Relaxed structures from a DFT study of an O vacancy in amorphous Ga-Zn oxide (Ga:Zn = 1:2)

They can include metastable forms and reference structures, such as a clean host or a free molecule. Learned potentials proposed many of the starting structures, and made any amorphous part.

A periodic cell (Ga24O83Zn48, charge +2), relaxed in r2SCAN:
155
Lattice="12.448 0 0 0 12.448 0 0 0 12.448" pbc="T T T"
Zn 8.918 2.693 0.008
O 8.084 7.298 0.029
Zn 6.361 4.224 0.108
Zn 6.159 10.31 0.105
Zn 12.163 10.367 0.104
O 6.399 12.328 0.109
Zn 9.264 8.921 0.222
O 11.278 12.067 0.203
Ga 8.268 12.168 0.223
Ga 11.762 4.276 0.312
O 10.784 5.841 0.324
Ga 8.968 5.704 0.399
O 10.766 2.776 0.55
Zn 4.876 7.152 0.598
O 7.029 2.523 0.742
O 3.183 12.363 0.735
Ga 2.458 1.617 0.817
Zn 11.939 7.306 0.786
Zn 11.97 1.329 0.935
O 4.013 2.598 0.94
O 3.025 7.591 0.937
Zn 5.486 1.241 1.225
Zn 2.201 10.799 1.3
O 0.713 4.606 1.413
O 5.496 5.444 1.404
O 5.784 8.845 1.366
O 8.899 12.017 1.893
Zn 7.327 7.814 2.018
O 0.366 10.807 2.041
O 8.605 5.236 2.144
O 8.808 8.983 2.071
O 1.219 1.841 2.181
Zn 10.745 11.533 2.222
Zn 4.361 4.034 2.272
O 0.233 7.856 2.482
Zn 7.475 2.519 2.627
Zn 2.427 7.746 2.788
O 3.103 9.994 2.78
O 6.396 0.862 2.924
Zn 6.841 5.261 2.907
Ga 4.879 9.484 2.877
Ga 0.988 3.766 2.976
O 11.405 0.72 3.157
O 9.223 2.62 3.229
Zn 7.535 11.742 3.205
Ga 0.076 9.527 3.32
O 2.829 4.131 3.46
Zn 9.796 4.453 3.495
O 6.008 3.641 3.641
Ga 0.685 0.951 3.714
O 4.33 7.928 3.742
Ga 9.553 8.724 3.674
O 10.823 10.124 3.716
O 6.114 10.527 3.709
O 11.807 4.546 3.939
O 7.1 6.962 3.891
Zn 12.075 6.492 3.969
O 10.231 7.092 4.142
Ga 10 1.339 4.208
O 1.689 6.737 4.402
Zn 2.573 10.628 4.533
Zn 5.885 1.58 4.574
O 1.012 2.576 4.609
Zn 3.064 5.523 4.816
O 1.4 12.159 4.764
O 8.995 12.322 4.788
Ga 5.592 7.323 4.907
O 1.037 9.401 4.879
O 4.087 1.359 5.043
Zn 2.925 2.813 5.028
O 8.56 9.32 5.087
O 8.537 4.603 5.239
Zn 8.689 6.542 5.226
Zn 6.832 10.105 5.423
Zn 6.706 3.978 5.542
O 4.84 5.778 5.534
Zn 9.886 10.725 5.494
Zn 12.038 3.512 5.595
O 10.635 2.168 5.738
Ga 1.214 7.857 5.849
O 3.721 10.927 6.035
O 7.066 1.967 6.061
O 5.904 8.5 6.307
Ga 3.801 0.248 6.44
O 12.183 6.939 6.431
Zn 0.896 0.018 6.539
Zn 8.252 0.485 6.524
O 2.931 4.17 6.531
Zn 9.327 3.424 6.607
O 7.193 11.312 6.9
O 8.797 7.24 7.038
Zn 4.143 9.295 6.991
O 10.658 9.909 7.005
Zn 10.691 8.026 7.106
O 2.542 8.141 7.092
Ga 4.465 5.039 7.221
O 2.336 1.06 7.285
O 5.935 4.024 7.378
O 12.398 3.16 7.487
Zn 7.362 8.421 7.617
O 11.832 12.386 7.584
Zn 1.858 3.104 7.743
Zn 6.134 2.161 7.824
O 10.141 4.678 7.845
O 4.943 0.535 7.928
O 9.352 1.57 7.859
Ga 11.232 1.703 7.919
Zn 11.923 5.548 7.98
Ga 5.983 11.444 8.272
Ga 11.24 10.83 8.444
Ga 9.217 6.113 8.503
O 4.105 6.222 8.553
Ga 2.498 7.138 8.629
O 5.048 9.916 8.57
O 1.169 5.904 8.921
O 10.757 7.087 8.987
Zn 3.127 0.941 9.135
O 7.67 5.94 9.408
O 7.798 8.886 9.426
O 12.331 9.725 9.427
Zn 8.556 1.037 9.492
O 7.03 2.26 9.566
O 2.231 2.697 9.616
O 9.909 11.385 9.637
O 7.111 11.923 9.673
O 11.624 1.575 9.787
Zn 7.206 4.157 9.921
Zn 1.605 10.189 10.006
Ga 8.309 10.516 10.026
O 2.531 11.784 9.996
O 2.708 8.34 10.077
Zn 4.652 9.024 10.205
Zn 4.545 5.826 10.431
Zn 11.611 8.104 10.357
Ga 0.614 2.457 10.508
Ga 1.272 5.458 10.747
Zn 7.285 7.37 10.67
O 4.307 1.204 10.843
O 5.454 4.177 10.849
Zn 10.784 0.269 10.931
Zn 6.231 1.024 10.867
O 0.012 4.158 11.002
Zn 3.753 3.207 11.083
O 5.367 7.445 11.13
O 2.943 5.045 11.254
Ga 3.665 11.952 11.426
O 8.939 0.946 11.451
O 0.645 7.066 11.528
O 4.556 10.378 11.562
O 8.272 4.409 11.738
Ga 2.134 8.127 11.911
O 8.16 10.398 11.9
O 1.082 1.618 12.054
O 11.085 8.805 12.145
O 1.554 9.882 12.075

A periodic cell (Ga24O83Zn48, charge +2), relaxed in r2SCAN:
155
Lattice="12.448 0 0 0 12.448 0 0 0 12.448" pbc="T T T"
Zn 6.099 10.572 0.031
O 6.495 0.074 0.126
Zn 9.042 2.808 0.062
Zn 12.303 10.464 0.091
Zn 6.695 4.498 0.194
Zn 9.317 9.087 0.244
O 11.4 12.135 0.199
Ga 8.359 12.309 0.194
O 10.675 5.892 0.458
Zn 4.85 7.388 0.46
Ga 2.759 1.47 0.573
Ga 11.681 4.355 0.553
O 10.852 2.763 0.695
Zn 11.806 7.443 0.74
O 3.02 12.132 0.777
Zn 12.162 1.368 0.869
O 3.003 7.673 0.868
O 7.284 2.836 0.996
O 5.852 9.027 1.146
O 4.155 2.506 1.199
Zn 5.791 1.449 1.288
O 6.158 6.055 1.253
Zn 7.345 7.587 1.278
Zn 2.116 10.722 1.774
O 0.365 4.77 1.947
O 8.988 12.1 1.864
O 8.756 8.558 2.018
O 1.398 1.808 2.09
O 0.241 10.64 2.153
Zn 10.813 11.589 2.216
O 0.02 7.808 2.495
Zn 2.657 7.444 2.747
Ga 1.44 3.588 2.803
Ga 5.072 9.495 2.769
Zn 7.514 2.684 2.943
O 3.451 10.322 3.027
O 6.501 1.014 3.109
Zn 4.375 3.07 3.062
Zn 6.201 5.576 3.095
O 2.996 4.433 3.2
Zn 7.65 11.884 3.197
O 11.48 0.706 3.271
O 4.546 7.754 3.313
O 9.316 2.772 3.434
Ga 12.23 9.385 3.437
Zn 12.263 6.184 3.486
O 6.274 10.617 3.549
O 10.509 10.069 3.648
Ga 0.786 0.995 3.699
O 6.078 3.817 3.776
Ga 9.12 8.661 3.767
Zn 3.483 11.902 4.124
O 3.882 1.531 4.188
Ga 10.107 1.383 4.306
Zn 9.849 4.338 4.335
O 1.702 6.818 4.348
O 7.051 6.857 4.255
O 1.102 2.685 4.487
O 10.038 7.267 4.539
O 11.591 4.865 4.594
O 1.59 12.138 4.601
O 8.988 -0.001 4.846
Zn 5.645 0.926 4.857
Zn 2.892 5.372 4.866
Ga 5.423 7.435 4.941
O 0.461 9.39 5.166
O 8.263 9.472 5.211
Zn 9.803 10.774 5.387
Zn 2.826 2.363 5.528
Zn 8.447 6.417 5.514
Zn 6.429 10.407 5.46
O 4.625 5.926 5.578
Zn 12.239 3.485 5.681
Zn 6.663 3.687 5.672
O 8.463 4.451 5.717
O 4.655 11.811 5.715
O 10.775 2.136 5.875
Ga 1.101 7.779 5.85
O 5.362 8.88 5.964
Zn 0.811 11.192 6.09
O 6.78 1.727 6.209
Zn 10.686 7.901 6.322
O 2.838 4.181 6.494
Zn 8.225 0.488 6.63
O 12.242 6.909 6.782
Zn 3.825 9.379 6.932
Zn 9.453 3.337 7.016
O 10.297 9.798 6.994
O 2.453 7.983 7.064
O 7.302 11.229 7.08
Ga 3.529 12.296 7.101
O 2.573 1.394 7.197
Ga 4.388 5.07 7.192
O 8.95 7.321 7.168
O 2.397 10.811 7.239
Zn 8.28 9.217 7.284
O 11.929 12.121 7.325
O 5.739 3.913 7.4
O -0.001 3.158 7.574
Ga 11.416 1.469 7.774
O 9.42 1.512 7.935
Zn 5.853 2.07 7.947
Zn 1.904 3.211 7.897
Zn 12.019 5.308 7.937
O 10.198 4.745 8.07
Ga 11.185 10.71 8.326
O 4.822 0.416 8.402
Ga 6.026 11.367 8.423
O 4.856 10.001 8.465
O 3.989 6.132 8.608
Ga 9.212 6.189 8.589
Ga 2.398 7.071 8.636
Zn 1.722 10.242 9.048
O 1.099 5.837 9.055
O 7.821 9.149 9.215
O 12.358 9.572 9.184
O 7.565 5.93 9.322
Zn 3.057 1.053 9.559
Zn 8.47 1.206 9.575
O 6.853 2.27 9.64
O 10.038 11.354 9.645
O 11.771 1.484 9.681
O 2.207 2.845 9.719
O 7.14 11.997 9.779
Zn 7.127 4.17 9.92
O 10.291 6.787 10.026
O 2.623 8.407 9.983
O 2.245 11.817 10.013
Zn 4.601 9.059 10.067
Ga 8.394 10.624 10.076
Zn 7.203 7.606 10.275
Zn 11.627 8.17 10.32
Zn 4.574 5.879 10.436
Ga 0.589 2.504 10.551
Zn 5.905 0.946 10.837
Zn 10.874 0.262 10.881
Ga 1.262 5.474 10.876
O 5.364 7.558 10.996
O 5.547 4.356 11.09
O 4.067 1.467 11.214
Zn 3.842 3.413 11.309
O 0.049 4.165 11.288
O 4.617 10.539 11.306
O 9.084 1.066 11.444
O 2.964 5.175 11.392
O 8.502 4.462 11.545
Ga 9.426 6.061 11.545
O 0.618 7.13 11.569
Ga 3.01 11.316 11.576
Ga 2.098 8.22 11.82
O 8.297 7.489 11.948
O 8.227 10.539 11.931
O 1.203 1.616 12.018
O 11.142 8.978 12.126
O 1.73 9.99 12.22

A periodic cell (Ga24O83Zn48, charge +2), relaxed in HSE06:
155
Lattice="12.448 0 0 0 12.448 0 0 0 12.448" pbc="T T T"
Zn 6.096 10.571 0.019
O 6.495 0.075 0.115
Zn 9.046 2.812 0.062
Zn 12.301 10.455 0.106
Zn 6.678 4.492 0.196
Zn 9.302 9.087 0.248
O 11.426 12.142 0.196
Ga 8.354 12.303 0.184
Ga 2.788 1.468 0.548
Ga 11.687 4.353 0.547
O 10.676 5.882 0.457
Zn 4.859 7.399 0.458
O 10.863 2.765 0.68
Zn 11.794 7.44 0.745
O 2.997 12.131 0.756
Zn 12.183 1.376 0.853
O 3.007 7.663 0.861
O 7.289 2.838 0.998
O 4.165 2.478 1.222
O 5.854 9.034 1.151
Zn 5.808 1.44 1.298
O 6.159 6.053 1.263
Zn 7.342 7.587 1.278
Zn 2.116 10.729 1.776
O 8.985 12.072 1.844
O 0.371 4.749 1.943
O 8.758 8.543 2.025
O 1.394 1.792 2.088
O 0.242 10.628 2.158
Zn 10.817 11.598 2.219
O 0.002 7.8 2.502
Zn 2.679 7.438 2.745
Ga 1.445 3.565 2.79
Ga 5.08 9.507 2.773
Zn 7.518 2.682 2.941
O 3.469 10.347 3.01
O 6.513 1.011 3.116
Zn 4.377 3.061 3.072
Zn 6.202 5.572 3.103
O 2.988 4.415 3.201
Zn 7.659 11.885 3.195
O 11.476 0.694 3.294
O 4.548 7.776 3.321
O 9.32 2.768 3.438
Ga 12.224 9.375 3.436
Zn 12.289 6.161 3.48
O 10.509 10.057 3.647
O 6.289 10.611 3.555
Ga 0.782 0.987 3.691
O 6.084 3.812 3.778
Ga 9.125 8.653 3.767
Zn 3.487 11.907 4.136
O 3.894 1.531 4.207
Ga 10.105 1.385 4.312
Zn 9.847 4.343 4.329
O 1.708 6.821 4.345
O 7.029 6.843 4.277
O 1.102 2.671 4.476
O 10.017 7.257 4.546
O 11.593 4.856 4.591
O 1.593 12.145 4.599
O 8.994 -0.001 4.852
Zn 5.654 0.928 4.866
Zn 2.879 5.356 4.862
Ga 5.409 7.434 4.947
O 0.466 9.39 5.157
O 8.271 9.457 5.212
Zn 9.796 10.763 5.377
Zn 2.813 2.348 5.53
Zn 8.434 6.425 5.532
Zn 6.437 10.385 5.465
O 4.597 5.935 5.577
Zn 12.233 3.46 5.662
Zn 6.676 3.691 5.676
O 8.474 4.456 5.72
O 4.658 11.814 5.723
Ga 1.106 7.785 5.843
O 10.763 2.135 5.879
O 5.358 8.874 5.969
Zn 0.821 11.197 6.088
O 6.788 1.732 6.216
Zn 10.682 7.899 6.317
O 2.828 4.172 6.491
Zn 8.231 0.493 6.629
O 12.246 6.915 6.761
Zn 3.828 9.378 6.944
Zn 9.47 3.349 7.022
O 10.299 9.805 6.994
O 2.441 7.996 7.071
O 7.307 11.233 7.079
Ga 3.538 12.292 7.108
O 2.579 1.383 7.203
Ga 4.372 5.067 7.18
O 8.96 7.318 7.183
O 2.4 10.819 7.245
Zn 8.295 9.214 7.293
O 11.929 12.125 7.333
O 5.719 3.915 7.383
O 12.439 3.15 7.563
Ga 11.414 1.468 7.785
O 9.428 1.517 7.943
Zn 5.861 2.079 7.947
Zn 1.891 3.188 7.884
Zn 12.02 5.322 7.922
O 10.205 4.753 8.084
Ga 11.178 10.717 8.325
O 4.825 0.418 8.404
Ga 6.031 11.373 8.412
O 4.867 10.009 8.466
O 3.973 6.126 8.595
Ga 9.218 6.191 8.601
Ga 2.394 7.075 8.634
Zn 1.703 10.254 9.043
O 1.084 5.862 9.055
O 7.826 9.157 9.22
O 12.344 9.582 9.188
O 7.573 5.932 9.324
Zn 3.051 1.047 9.568
Zn 8.467 1.21 9.58
O 6.855 2.276 9.639
O 10.037 11.357 9.645
O 11.782 1.491 9.688
O 2.207 2.848 9.71
O 7.141 12 9.769
Zn 7.128 4.178 9.94
O 10.283 6.792 10.04
O 2.623 8.398 9.989
O 2.24 11.813 10.021
Zn 4.591 9.064 10.065
Ga 8.393 10.633 10.069
Zn 7.211 7.607 10.275
Zn 11.618 8.18 10.335
Zn 4.574 5.896 10.421
Ga 0.592 2.521 10.549
Zn 5.901 0.958 10.833
Zn 10.874 0.265 10.884
Ga 1.249 5.493 10.867
O 5.368 7.565 10.99
O 5.535 4.367 11.084
O 4.062 1.489 11.216
Zn 3.818 3.437 11.246
O 0.053 4.177 11.284
O 4.604 10.529 11.313
O 9.084 1.062 11.447
O 2.952 5.199 11.363
O 8.498 4.467 11.552
Ga 9.423 6.06 11.552
O 0.615 7.138 11.575
Ga 2.996 11.293 11.577
Ga 2.099 8.212 11.822
O 8.222 10.54 11.92
O 1.226 1.666 12.02
O 8.296 7.483 11.953
O 11.132 8.979 12.14
O 1.727 9.975 12.223

A periodic cell (Ga24O83Zn48, charge +2), relaxed in r2SCAN:
155
Lattice="12.448 0 0 0 12.448 0 0 0 12.448" pbc="T T T"
Zn 12.217 10.391 0.045
Zn 9.175 8.806 0.134
O 6.462 12.383 0.142
Zn 8.919 2.664 0.176
Zn 6.049 10.459 0.204
O 11.434 12.128 0.224
Zn 6.311 4.082 0.269
O 10.676 5.903 0.321
Ga 8.334 12.214 0.276
Ga 11.636 4.338 0.365
Ga 8.854 5.74 0.425
Zn 6.1 7.314 0.378
O 10.781 2.775 0.65
Zn 11.894 7.361 0.68
O 3.253 7.653 0.726
O 3.14 12.353 0.754
Ga 2.553 1.649 0.866
Zn 12.082 1.394 0.961
O 7.114 2.492 0.983
O 4.131 2.553 1.129
Zn 3.453 5.628 1.149
O 5.542 5.636 1.204
Zn 5.584 1.208 1.338
O 0.6 4.789 1.408
Zn 2.124 10.861 1.401
O 5.868 8.986 1.512
O 9.058 12.027 1.903
O 8.879 8.45 1.987
Ga 4.085 8.579 2.109
O 0.332 10.691 2.124
O 1.272 1.961 2.193
O 8.555 5.291 2.2
Zn 10.916 11.608 2.244
O 11.958 7.922 2.588
O 3.249 10.06 2.736
O 2.862 4.639 2.841
Zn 6.716 5.521 2.838
Zn 7.395 2.507 2.926
Ga 1.076 3.877 2.911
Zn 7.261 8.778 2.952
O 6.37 0.73 3.111
Zn 4.305 3.306 3.066
Ga 10.174 8.333 3.166
O 11.623 0.696 3.342
O 9.239 2.508 3.279
O 4.281 7.275 3.333
Zn 7.827 11.972 3.37
Zn 9.706 4.366 3.495
Ga 0.127 9.546 3.51
O 6.124 3.837 3.661
O 10.719 10.056 3.709
Ga 0.927 1.107 3.831
O 11.698 4.485 3.934
Zn 12.038 6.361 4
O 7.027 7.1 4.085
Zn 3.374 11.278 4.128
O 7.693 10.193 4.221
Ga 10.194 1.377 4.292
Zn 3.078 5.946 4.298
O 3.904 1.962 4.362
O 1.396 6.788 4.49
O 1.182 2.812 4.572
O 10.226 7.221 4.612
O 1.719 12.146 4.616
Zn 5.529 1.109 4.831
Ga 5.358 7.412 4.835
O 9.12 12.444 4.909
O 0.689 9.489 5.242
Zn 9.546 10.578 5.174
O 8.535 4.509 5.308
Zn 8.478 6.439 5.277
O 4.686 11.779 5.422
Zn 6.269 10.516 5.48
Zn 6.721 3.725 5.55
O 4.6 5.948 5.582
O 5.147 8.991 5.649
Zn 12.19 3.585 5.654
O 10.777 2.204 5.827
Zn 2.844 2.643 5.772
Ga 1.13 7.811 5.97
O 6.884 1.702 6.11
Zn 0.912 11.296 6.19
Zn 10.606 7.956 6.532
Zn 8.327 0.503 6.62
Zn 9.544 3.506 6.664
O 2.752 4.322 6.718
O 12.177 6.965 6.772
O 10.12 9.849 6.913
Ga 3.656 12.283 6.917
O 8.699 7.403 6.989
Zn 3.877 9.296 7.04
O 7.406 11.041 7.042
O 2.509 7.93 7.147
O 2.669 1.32 7.22
O 5.75 3.888 7.237
Ga 4.377 5.065 7.173
O 2.556 10.807 7.24
O 11.955 12.163 7.287
O 0.006 3.123 7.53
Zn 8.237 9.238 7.525
Ga 11.439 1.526 7.765
O 9.499 1.457 7.912
Zn 6.001 2.089 7.875
O 10.152 4.822 7.859
O 5.042 0.32 8.106
Zn 1.667 3.843 8.176
Ga 11.146 10.77 8.222
Zn 11.829 5.768 8.309
Ga 9.14 6.231 8.443
Ga 6.125 11.299 8.4
O 5.103 9.809 8.47
O 4.078 6.064 8.708
Ga 2.518 7.031 8.716
O 12.387 9.668 9.035
O 1.231 5.747 9.142
Zn 1.753 10.317 9.135
Zn 2.942 1.131 9.158
O 10.601 7.053 9.249
O 7.589 5.829 9.267
O 8.006 9.035 9.423
Zn 8.613 1.18 9.558
O 6.986 2.239 9.592
O 11.803 1.439 9.696
O 10.076 11.311 9.662
O 2.233 2.894 9.78
O 7.215 11.926 9.757
Zn 7.225 4.125 10.044
O 2.693 8.434 9.971
O 2.344 11.911 9.958
Zn 11.513 8.355 10.23
Zn 4.652 9.065 10.157
Ga 8.455 10.598 10.196
Zn 7.326 7.428 10.278
Ga 0.586 2.476 10.567
Zn 4.631 5.831 10.562
Zn 6.123 0.916 10.805
Zn 10.899 0.239 10.911
O 4.212 1.192 10.884
O 5.44 4.143 10.961
Ga 1.298 5.465 11.038
O 5.476 7.523 10.976
Zn 3.783 3.171 11.126
O 12.436 4.179 11.096
Ga 3.445 11.921 11.402
O 9.052 0.949 11.479
O 4.558 10.466 11.479
O 0.754 7.144 11.645
O 2.989 5.102 11.676
O 8.235 4.342 11.823
Ga 2.2 8.326 11.81
O 8.19 10.428 12.024
O 1.169 1.689 12.098
O 11.05 8.9 12.06
O 1.623 10.009 12.144
O 8.012 7.252 12.164

A periodic cell (Ga24O83Zn48, charge +2), relaxed in HSE06:
155
Lattice="12.448 0 0 0 12.448 0 0 0 12.448" pbc="T T T"
Zn 9.164 8.809 0.142
Zn 12.22 10.384 0.063
O 6.464 12.383 0.136
Zn 8.923 2.663 0.166
Zn 6.041 10.462 0.203
O 11.454 12.131 0.227
Zn 6.312 4.081 0.262
O 10.674 5.893 0.331
Ga 8.328 12.209 0.269
Ga 11.638 4.336 0.359
Ga 8.855 5.739 0.423
Zn 6.097 7.311 0.369
O 10.786 2.775 0.635
Zn 11.886 7.357 0.669
O 3.272 7.654 0.728
O 3.123 12.348 0.741
Zn 12.098 1.404 0.933
Ga 2.559 1.64 0.875
O 7.118 2.491 0.976
Zn 3.462 5.624 1.142
O 4.13 2.534 1.152
O 5.547 5.634 1.204
Zn 5.597 1.206 1.341
O 0.595 4.766 1.411
Zn 2.132 10.842 1.396
O 5.87 8.982 1.507
O 9.058 12.018 1.888
O 8.884 8.447 1.993
Ga 4.094 8.583 2.108
O 0.338 10.689 2.132
O 1.267 1.944 2.189
O 8.556 5.291 2.193
Zn 10.921 11.626 2.244
O 11.958 7.927 2.588
O 3.285 10.078 2.722
O 2.856 4.638 2.842
Zn 6.721 5.512 2.839
Zn 7.396 2.508 2.916
Ga 1.079 3.865 2.907
Zn 7.264 8.774 2.951
O 6.38 0.73 3.111
Zn 4.301 3.3 3.078
Ga 10.182 8.337 3.161
O 9.239 2.511 3.278
O 4.267 7.298 3.347
O 11.614 0.691 3.368
Zn 7.838 11.973 3.36
Zn 9.71 4.364 3.487
Ga 0.117 9.549 3.512
O 6.127 3.832 3.661
O 10.718 10.054 3.708
Ga 0.917 1.097 3.821
O 11.706 4.488 3.936
Zn 12.04 6.362 3.995
O 7.009 7.101 4.083
Zn 3.372 11.294 4.121
O 7.685 10.198 4.212
Ga 10.186 1.386 4.298
Zn 3.062 5.96 4.284
O 3.914 1.964 4.381
O 1.383 6.791 4.52
O 1.182 2.797 4.556
O 10.224 7.23 4.605
O 1.719 12.15 4.608
Zn 5.537 1.1 4.828
Ga 5.347 7.406 4.841
O 9.117 0.003 4.904
O 0.691 9.496 5.235
Zn 9.539 10.588 5.163
O 8.528 4.535 5.299
Zn 8.469 6.463 5.269
O 4.69 11.769 5.421
Zn 6.722 3.727 5.549
Zn 6.27 10.502 5.482
Zn 12.2 3.553 5.643
O 4.578 5.951 5.581
O 5.171 8.969 5.681
O 10.744 2.224 5.829
Zn 2.832 2.617 5.783
Ga 1.127 7.83 5.983
O 6.889 1.707 6.109
Zn 0.929 11.306 6.191
Zn 10.595 7.973 6.509
Zn 8.334 0.512 6.616
Zn 9.572 3.572 6.633
O 2.748 4.299 6.725
O 12.173 7.014 6.801
O 10.111 9.865 6.907
Ga 3.676 12.268 6.921
O 8.704 7.405 6.989
O 7.402 11.034 7.042
Zn 3.888 9.284 7.054
O 2.673 1.287 7.22
O 5.74 3.891 7.228
Ga 4.364 5.057 7.163
O 2.499 7.939 7.164
O 2.567 10.803 7.241
O 11.962 12.166 7.289
O 0.006 3.091 7.521
Zn 8.24 9.238 7.536
Ga 11.434 1.517 7.784
O 9.518 1.398 7.93
Zn 6.009 2.095 7.868
O 10.168 4.842 7.869
O 5.054 0.316 8.1
Zn 1.645 3.851 8.175
Ga 11.137 10.784 8.212
Zn 11.823 5.827 8.335
Ga 9.141 6.24 8.441
Ga 6.13 11.296 8.396
O 5.103 9.817 8.484
O 4.063 6.051 8.698
Ga 2.517 7.029 8.721
O 12.375 9.687 9.029
Zn 1.746 10.32 9.13
Zn 2.91 1.119 9.155
O 1.228 5.752 9.151
O 7.599 5.831 9.264
O 10.575 7.067 9.278
O 8.008 9.039 9.429
Zn 8.608 1.175 9.562
O 6.992 2.24 9.586
O 11.808 1.437 9.71
O 10.083 11.287 9.674
O 2.223 2.889 9.768
O 7.216 11.922 9.752
Zn 7.229 4.129 10.048
O 2.694 8.417 9.985
O 2.336 11.905 9.969
Zn 11.469 8.406 10.217
Zn 4.644 9.065 10.166
Ga 8.452 10.6 10.196
Zn 7.331 7.426 10.28
Zn 4.634 5.828 10.545
Ga 0.585 2.481 10.569
Zn 6.119 0.914 10.791
Zn 10.897 0.227 10.914
O 4.21 1.191 10.878
O 5.441 4.141 10.956
Ga 1.304 5.46 11.044
O 5.48 7.517 10.968
Zn 3.779 3.173 11.092
O 12.441 4.181 11.096
Ga 3.448 11.929 11.398
O 9.054 0.938 11.48
O 4.556 10.475 11.477
O 2.994 5.093 11.668
O 0.777 7.121 11.68
O 8.237 4.343 11.824
Ga 2.203 8.311 11.819
O 8.187 10.429 12.018
O 1.191 1.718 12.097
O 11.044 8.902 12.064
O 8.014 7.247 12.167
O 1.617 9.983 12.156

A periodic cell (Ga24O83Zn48, charge +2), relaxed in r2SCAN:
155
Lattice="12.448 0 0 0 12.448 0 0 0 12.448" pbc="T T T"
Zn 6.133 10.547 0.044
O 6.498 0.065 0.09
Zn 8.969 2.815 0.052
Zn 6.66 4.511 0.133
Zn 12.332 10.463 0.121
Zn 9.349 9.051 0.221
Ga 8.355 12.307 0.199
O 11.349 12.098 0.276
O 10.647 5.919 0.407
Ga 11.65 4.367 0.485
Zn 4.808 7.368 0.46
O 10.78 2.797 0.648
Zn 11.864 7.386 0.782
O 3.066 12.299 0.819
Ga 2.474 1.572 0.931
O 7.162 2.805 0.888
O 2.975 7.688 0.878
Zn 12.003 1.373 0.99
O 4.029 2.566 1.093
O 5.852 8.989 1.13
Zn 5.654 1.421 1.198
O 6.144 6.047 1.213
Zn 7.344 7.58 1.231
Zn 2.232 10.669 1.544
O 0.451 4.833 1.698
O 8.968 12.1 1.876
O 8.819 8.456 1.987
O 0.351 10.724 2.176
Zn 10.797 11.519 2.209
O 1.186 1.912 2.252
O 0.078 7.857 2.528
Zn 2.537 7.395 2.736
Ga 5.037 9.444 2.75
Zn 7.363 2.684 2.84
O 3.451 10.34 2.942
O 6.397 0.978 3.01
Zn 4.187 3.144 3.026
Ga 1.032 3.783 3.06
Zn 6.181 5.576 3.056
Zn 7.567 11.867 3.135
O 11.425 0.672 3.248
O 9.202 2.729 3.172
O 2.756 4.392 3.332
O 4.489 7.719 3.314
Ga 12.37 9.477 3.441
O 6.31 10.507 3.508
O 10.581 10.039 3.627
O 5.963 3.813 3.715
Zn 11.985 6.436 3.734
Ga 9.226 8.625 3.713
Ga 0.701 0.967 3.814
Ga 9.954 1.36 4.12
Zn 3.437 11.9 4.053
O 3.828 1.555 4.154
O 11.828 4.601 4.206
O 7.036 6.827 4.236
Zn 9.946 4.109 4.255
O 1.644 6.839 4.403
O 10.19 7.209 4.492
O 1.045 2.591 4.672
O 1.583 12.127 4.667
Zn 5.606 0.953 4.79
O 8.947 12.398 4.781
Zn 2.839 5.404 4.936
Ga 5.404 7.41 4.927
O 0.474 9.414 5.221
O 8.343 9.38 5.158
Zn 9.806 10.756 5.344
Zn 8.476 6.386 5.441
Zn 6.462 10.354 5.406
Zn 2.816 2.372 5.559
O 10.535 2.354 5.576
Zn 6.693 3.695 5.582
O 8.516 4.444 5.582
O 4.593 5.924 5.601
O 4.669 11.795 5.602
Zn 12.159 3.45 5.757
Ga 1.127 7.811 5.902
O 5.382 8.856 5.96
O 6.833 1.723 6.1
Zn 0.885 11.168 6.178
Zn 10.695 7.95 6.344
Zn 8.251 0.473 6.567
O 2.814 4.177 6.562
O 12.219 6.867 6.711
Zn 9.476 3.329 6.965
Zn 3.877 9.336 7.002
O 10.314 9.813 6.986
O 7.361 11.171 7.01
Ga 3.61 12.256 7.037
O 8.954 7.308 7.095
O 2.478 7.964 7.106
Ga 4.403 5.041 7.208
O 2.693 1.393 7.269
O 5.774 3.89 7.322
Zn 8.287 9.208 7.258
O 2.476 10.794 7.305
O 11.979 12.099 7.388
O 12.385 2.983 7.586
O 9.527 1.466 7.876
Zn 5.92 2.043 7.858
Zn 1.826 3.282 7.948
Ga 11.473 1.374 7.97
O 10.198 4.769 8.008
Zn 11.956 5.471 8.099
O 4.961 0.353 8.27
Ga 11.225 10.665 8.347
Ga 6.108 11.302 8.382
Ga 9.177 6.201 8.546
O 4.967 9.919 8.506
O 4.007 6.088 8.639
Ga 2.442 7.062 8.681
O 1.126 5.824 9.079
O 7.881 9.112 9.2
O 12.412 9.531 9.177
Zn 1.773 10.288 9.208
Zn 3.057 1.131 9.309
O 7.54 5.929 9.279
Zn 8.571 1.168 9.528
O 6.965 2.254 9.528
O 10.087 11.314 9.67
O 7.234 11.965 9.717
O 11.78 1.426 9.815
O 2.169 2.844 9.758
Zn 7.13 4.152 9.878
O 10.313 6.774 9.96
O 2.632 8.417 9.999
O 2.293 11.93 10.004
Ga 8.442 10.576 10.088
Zn 7.143 7.601 10.241
Zn 4.556 9.113 10.165
Zn 11.661 8.158 10.362
Zn 4.546 5.805 10.483
Ga 0.589 2.492 10.641
Zn 6.054 0.923 10.727
Ga 1.29 5.447 10.93
Zn 10.864 0.197 10.966
O 4.174 1.258 11.012
O 5.521 4.237 11.032
O 5.322 7.527 10.992
O 12.434 4.183 11.198
O 4.634 10.621 11.347
O 9.073 1.052 11.433
Zn 3.849 3.261 11.437
O 2.973 5.075 11.437
O 8.472 4.479 11.508
Ga 9.414 6.074 11.496
Ga 3.364 11.914 11.479
O 0.643 7.118 11.571
Ga 2.073 8.29 11.839
O 8.282 7.5 11.889
O 8.249 10.523 11.942
O 1.112 1.644 12.151
O 11.178 8.95 12.154
O 1.711 10.04 12.179
